Relaxed structures: CdGaSbS

In CdGaSbS, every S atom was replaced by Se or Te. Each began in the structure of CdGaSbS, and the atoms and the lattice relaxed within its symmetry.

CdGaSbS (R3m), relaxed in PBEsol (VASP):
{"group": "R3m", "cell": {"a": 4.236, "c": 20.6}, "sites": [["Cd", "3a", 0, 0, 0.0002], ["Ga", "3a", 0, 0, 0.489], ["S", "3a", 0, 0, 0.3758], ["Sb", "3a", 0, 0, 0.8658]]}

CdGaSbS (R3m), relaxed in LDA (ABINIT):
{"group": "R3m", "cell": {"a": 4.185, "c": 20.368}, "sites": [["Cd", "3a", 0, 0, 0.9997], ["Ga", "3a", 0, 0, 0.511], ["S", "3a", 0, 0, 0.6245], ["Sb", "3a", 0, 0, 0.134]]}

CdGaSbSe (R3m), relaxed in PBEsol (VASP):
{"group": "R3m", "cell": {"a": 4.308, "c": 21.187}, "sites": [["Cd", "3a", 0, 0, 0.0033], ["Ga", "3a", 0, 0, 0.5078], ["Sb", "3a", 0, 0, 0.134], ["Se", "3a", 0, 0, 0.624]]}

CdGaSbSe (R3m), relaxed in LDA (ABINIT):
{"group": "R3m", "cell": {"a": 4.256, "c": 20.938}, "sites": [["Cd", "3a", 0, 0, 0.9968], ["Ga", "3a", 0, 0, 0.4922], ["Sb", "3a", 0, 0, 0.8661], ["Se", "3a", 0, 0, 0.3757]]}

CdGaSbTe (R3m), relaxed in PBEsol (VASP):
{"group": "R3m", "cell": {"a": 4.422, "c": 22.137}, "sites": [["Cd", "3a", 0, 0, 0.0085], ["Ga", "3a", 0, 0, 0.5034], ["Sb", "3a", 0, 0, 0.1336], ["Te", "3a", 0, 0, 0.6238]]}

CdGaSbTe (R3m), relaxed in LDA (ABINIT):
{"group": "R3m", "cell": {"a": 4.373, "c": 21.881}, "sites": [["Cd", "3a", 0, 0, 0.0084], ["Ga", "3a", 0, 0, 0.5033], ["Sb", "3a", 0, 0, 0.1335], ["Te", "3a", 0, 0, 0.624]]}

CdGaSbSe (R3m), held on the lattice of CdGaSbS, relaxed in PBEsol (VASP):
{"group": "R3m", "cell": {"a": 4.236, "c": 20.6}, "sites": [["Cd", "3a", 0, 0, 0.9971], ["Ga", "3a", 0, 0, 0.4926], ["Sb", "3a", 0, 0, 0.8658], ["Se", "3a", 0, 0, 0.3753]]}

CdGaSbSe (R3m), held on the lattice of CdGaSbS, relaxed in LDA (ABINIT):
{"group": "R3m", "cell": {"a": 4.185, "c": 20.37}, "sites": [["Cd", "3a", 0, 0, 0.9973], ["Ga", "3a", 0, 0, 0.4926], ["Sb", "3a", 0, 0, 0.8659], ["Se", "3a", 0, 0, 0.3751]]}

CdGaSbSe (R3m), held on the lattice of CdGaSbS, relaxed in r2SCAN (VASP):
{"group": "R3m", "cell": {"a": 4.261, "c": 20.754}, "sites": [["Cd", "3a", 0, 0, 0.0032], ["Ga", "3a", 0, 0, 0.5074], ["Sb", "3a", 0, 0, 0.1345], ["Se", "3a", 0, 0, 0.6241]]}
